Relaxed surfaces of Ba2YBiO6 (Fm-3m)

Miller indices refer to the conventional cell with roughly a = 8.6 Å. A slab's termination, or an adsorbate's site, needn't be the most stable one. Unless it was free, the lattice is the bulk crystal's, which may come from another functional.

A (100) slab (6 Ba, 3 Bi, 18 O and 3 Y atoms), relaxed in r2SCAN+rVV10 with the first 10 atoms held:
30
Lattice="6.0635 0 0 0 6.0635 0 0 0 26.5795" pbc="T T F"
Ba 3.032 0 12.248
Ba 0 3.032 12.248
O 3.032 3.032 12.188
O 0 0 12.309
Bi 0 0 14.392
O 1.473 1.473 14.392
O 4.591 1.473 14.392
Y 3.032 3.032 14.392
O 1.473 4.591 14.392
O 4.591 4.591 14.392
O 0 0 7.89
O 3.032 3.032 8.004
Ba 3.032 0 8.163
Ba 0 3.032 8.163
Y 0 0 10.046
O 1.558 1.558 10.107
O 4.505 1.558 10.107
Bi 3.032 3.032 10.09
O 1.558 4.505 10.107
O 4.505 4.505 10.107
O 0 0 16.529
Ba 3.032 0 16.579
Ba 0 3.032 16.579
O 3.032 3.032 16.556
O 1.567 1.567 18.592
O 4.497 1.567 18.592
Bi 3.032 3.032 18.578
O 1.567 4.497 18.592
O 4.497 4.497 18.592
Y 0 0 18.67

A (110) slab (8 Ba, 4 Bi, 24 O and 4 Y atoms), relaxed in r2SCAN+rVV10 with the first 16 atoms held:
40
Lattice="6.0635 0 0 0 8.5751 0 0 0 28.0128" pbc="T T F"
Bi 0 0 12.491
O 0 2.083 12.491
Ba 3.032 2.144 12.491
Y 0 4.288 12.491
Ba 3.032 6.431 12.491
O 0 6.492 12.491
O 1.473 0 13.963
O 4.591 0 13.963
O 1.559 4.288 14.049
O 4.505 4.288 14.049
Y 3.032 0 15.522
Ba 0 2.144 15.522
O 3.032 2.204 15.522
Bi 3.032 4.288 15.522
Ba 0 6.431 15.522
O 3.032 6.371 15.522
O 1.305 4.288 8.335
O 5.183 0 8.475
Y 3.333 0 9.401
Ba 0.082 2.092 9.468
O 3.098 2.205 9.48
Bi 2.915 4.288 9.528
O 3.098 6.37 9.48
Ba 0.082 6.483 9.468
O 4.735 4.288 10.586
O 1.383 0 10.878
O 1.832 4.288 11.244
O 4.371 0 11.253
O 1.2 0 16.769
O 4.724 4.288 16.759
O 1.649 4.288 17.134
O 4.36 0 17.427
Bi 0.117 0 18.485
O 5.997 2.082 18.532
Ba 2.95 2.195 18.545
Ba 2.95 6.38 18.545
O 5.997 6.493 18.532
Y 5.762 4.288 18.612
O 3.912 4.288 19.538
O 1.727 0 19.678

A (210) slab (12 Ba, 6 Bi, 36 O and 6 Y atoms), relaxed in r2SCAN+rVV10 with the first 24 atoms held:
60
Lattice="8.5751 0 0 -4.2875 9.5872 0 0 0 27.3047" pbc="T T F"
O 0 1.863 11.708
Ba -2.144 6.711 11.735
Ba 2.144 6.711 11.735
O 4.288 1.972 11.762
O 4.288 8.656 12.639
Y 0 3.835 12.694
O 2.204 3.835 12.694
Bi 4.288 3.835 12.694
O 6.371 3.835 12.694
O 0 8.601 12.748
O 4.288 5.698 13.625
Ba 2.144 0.959 13.652
Ba 6.431 0.959 13.652
O 0 5.807 13.679
O 4.288 2.903 14.557
O -2.083 7.67 14.611
Bi 0 7.67 14.611
O 2.083 7.67 14.611
Y 4.288 7.67 14.611
O 0 2.849 14.665
O 0 9.533 15.543
O 0 0.054 15.597
Ba -2.144 4.794 15.57
Ba 2.144 4.794 15.57
O 0.123 3.772 8.227
Ba 2.076 8.935 8.178
O 2.172 5.952 8.493
O 4.765 1.133 8.889
O -2.082 5.597 8.875
Bi 0.054 5.651 8.901
O -0.229 0.9 8.978
Y 4.326 5.828 8.955
O 0.1 7.604 9.555
Ba 2.003 2.631 9.757
Ba 6.512 2.789 9.833
O 4.254 7.607 9.949
Y 4.257 0.036 10.695
O 4.209 4.681 10.698
O 0.148 5.017 10.835
Bi 4.283 9.556 10.782
O 2.069 0.049 10.865
O 2.187 9.399 10.899
O 6.506 1.869 16.44
O 2.101 2.105 16.406
Bi 0.005 1.948 16.523
O 4.14 6.488 16.47
Y 4.319 1.882 16.61
O 0.079 6.824 16.606
O 0.034 3.897 17.355
Ba -2.225 8.715 17.471
Ba 2.284 8.874 17.547
O 4.188 3.9 17.749
O 0.229 1.017 18.327
O 3.81 0.785 18.415
Y -0.039 5.677 18.35
O -2.205 5.908 18.43
Bi 4.233 5.854 18.404
O 2.116 5.553 18.811
Ba 2.211 2.57 19.127
O 4.164 7.733 19.078

A (311) slab (16 Ba, 8 Bi, 48 O and 8 Y atoms), relaxed in r2SCAN+rVV10 with the first 26 atoms held:
80
Lattice="6.0635 0 0 0 20.1103 0 0 0 26.1419" pbc="T T F"
O 3.032 1.802 11.187
O 0 11.858 11.187
Y 3.032 8.227 11.778
Y 0 18.282 11.778
O 0 4.596 12.37
Ba 3.032 4.571 12.425
O 1.473 9.637 12.443
O 4.591 9.637 12.443
Ba 0 14.626 12.425
O 3.032 14.652 12.37
O 1.559 19.692 12.443
O 4.505 19.692 12.443
Bi 3.032 0.914 13.071
Bi 0 10.969 13.071
O 1.559 2.246 13.699
O 4.505 2.246 13.699
Ba 0 7.313 13.717
O 1.473 12.302 13.699
O 4.591 12.302 13.699
Ba 3.032 17.368 13.717
O 3.032 7.287 13.772
O 0 17.342 13.772
Y 0 3.656 14.364
Y 3.032 13.712 14.364
O 3.032 0.026 14.955
O 0 10.081 14.955
Bi 0 0.09 7.911
O 0.756 10.995 8.29
O 5.307 10.995 8.29
O 0 6.59 8.706
O 1.514 1.121 8.762
O 4.55 1.121 8.762
O 3.032 16.718 8.758
Ba 3.032 6.642 8.865
Ba 0 16.365 8.861
Y 3.032 2.675 9.268
Y 0 12.761 9.272
O 0 18.87 9.523
Ba 0 9.027 9.8
O 3.032 9.056 9.805
O 1.505 14.223 9.784
O 4.558 14.223 9.784
O 1.538 4.123 9.861
O 4.526 4.123 9.861
Ba 3.032 19.128 9.987
Bi 0 5.471 10.426
Bi 3.032 15.516 10.442
Ba 3.032 11.539 10.949
Ba 0 1.992 11.162
O 1.519 6.736 11.176
O 4.545 6.736 11.176
O 1.51 16.808 11.182
O 4.553 16.808 11.182
O 1.513 5.148 14.965
O 4.55 5.148 14.965
Ba 3.032 9.891 14.98
O 1.521 15.186 14.959
O 4.542 15.186 14.959
Ba 0 0.344 15.193
Bi 3.032 6.412 15.716
Bi 0 16.478 15.7
Ba 0 12.865 16.155
O 0 2.827 16.337
Ba 3.032 2.856 16.342
O 1.494 7.76 16.281
O 4.569 7.76 16.281
O 1.526 17.77 16.358
O 4.537 17.77 16.358
O 3.032 13.124 16.619
Y 0 9.209 16.874
Y 3.032 19.232 16.869
Ba 0 5.241 17.277
Ba 3.032 15.628 17.281
O 3.032 5.294 17.436
O 1.518 10.762 17.38
O 4.545 10.762 17.38
O 0 15.276 17.384
O 2.276 0.888 17.852
O 3.788 0.888 17.852
Bi 3.032 11.794 18.231

A (111) slab (12 Ba, 6 Bi, 36 O and 6 Y atoms), relaxed in r2SCAN+rVV10 with the first 22 atoms held:
60
Lattice="6.0635 0 0 0 10.5023 0 0 0 30.6525" pbc="T T F"
Bi 0 3.501 12.851
Bi 3.032 8.752 12.851
O 0 1.8 14.054
Ba 3.032 1.75 14.089
O 1.473 4.351 14.054
O 4.591 4.351 14.054
Ba 0 7.002 14.089
O 3.032 7.051 14.054
O 1.559 9.602 14.054
O 4.505 9.602 14.054
Y 0 0 15.326
Y 3.032 5.251 15.326
O 1.559 0.9 16.599
O 4.505 0.9 16.599
Ba 0 3.501 16.564
O 3.032 3.451 16.599
O 1.473 6.151 16.599
O 4.591 6.151 16.599
O 0 8.702 16.599
Ba 3.032 8.752 16.564
Bi 3.032 1.75 17.802
Bi 0 7.002 17.802
Bi 0 10.498 7.911
O 0 8.782 9.037
O 1.421 0.855 9.071
O 4.643 0.855 9.071
O 3.032 3.748 9.332
Ba 0 3.753 9.283
O 1.594 5.976 9.293
O 4.47 5.976 9.293
Ba 3.032 8.238 9.26
Y 3.032 1.745 10.263
Y 0 6.986 10.362
Ba 0 0.051 11.592
O 1.459 2.631 11.625
O 4.605 2.631 11.625
Ba 3.032 5.168 11.565
O 1.564 7.942 11.606
O 4.5 7.942 11.606
O 0 5.224 11.7
O 3.032 10.484 11.651
O 3.032 0.018 19.002
O 1.564 2.56 19.047
O 4.5 2.56 19.047
O 0 5.278 18.953
O 1.459 7.871 19.027
O 4.605 7.871 19.027
Ba 3.032 5.335 19.087
Ba 0 10.451 19.061
Y 0 3.516 20.29
Y 3.032 8.757 20.389
O 3.032 6.754 21.321
Ba 3.032 2.264 21.393
O 1.594 4.526 21.359
O 4.47 4.526 21.359
Ba 0 6.749 21.37
O 0 1.72 21.616
O 1.421 9.647 21.581
O 4.643 9.647 21.581
Bi 0 0.005 22.741

A (100) slab (10 Ba, 5 Bi, 30 O and 5 Y atoms), relaxed in r2SCAN+rVV10 with the first 20 atoms held:
50
Lattice="6.0635 0 0 0 6.0635 0 0 0 35.1546" pbc="T T F"
Bi 0 0 14.392
O 1.473 1.473 14.392
O 4.591 1.473 14.392
Y 3.032 3.032 14.392
O 1.473 4.591 14.392
O 4.591 4.591 14.392
O 0 0 16.475
Ba 3.032 0 16.536
Ba 0 3.032 16.536
O 3.032 3.032 16.596
Y 0 0 18.679
O 1.559 1.559 18.679
O 4.505 1.559 18.679
Bi 3.032 3.032 18.679
O 1.559 4.505 18.679
O 4.505 4.505 18.679
Ba 3.032 0 20.823
Ba 0 3.032 20.823
O 3.032 3.032 20.763
O 0 0 20.884
O 0 0 7.895
O 3.032 3.032 8.002
Ba 3.032 0 8.172
Ba 0 3.032 8.172
Y 0 0 10.048
O 1.558 1.558 10.113
O 4.505 1.558 10.113
Bi 3.032 3.032 10.086
O 1.558 4.505 10.113
O 4.505 4.505 10.113
O 3.032 3.032 12.176
O 0 0 12.317
Ba 3.032 0 12.285
Ba 0 3.032 12.285
Bi 0 0 22.976
O 1.468 1.468 22.973
O 4.595 1.468 22.973
Y 3.032 3.032 22.954
O 1.468 4.595 22.973
O 4.595 4.595 22.973
O 0 0 25.109
O 3.032 3.032 25.124
Ba 3.032 0 25.155
Ba 0 3.032 25.155
Bi 3.032 3.032 27.147
Y 0 0 27.248
O 1.567 1.567 27.166
O 4.497 1.567 27.166
O 1.567 4.497 27.166
O 4.497 4.497 27.166
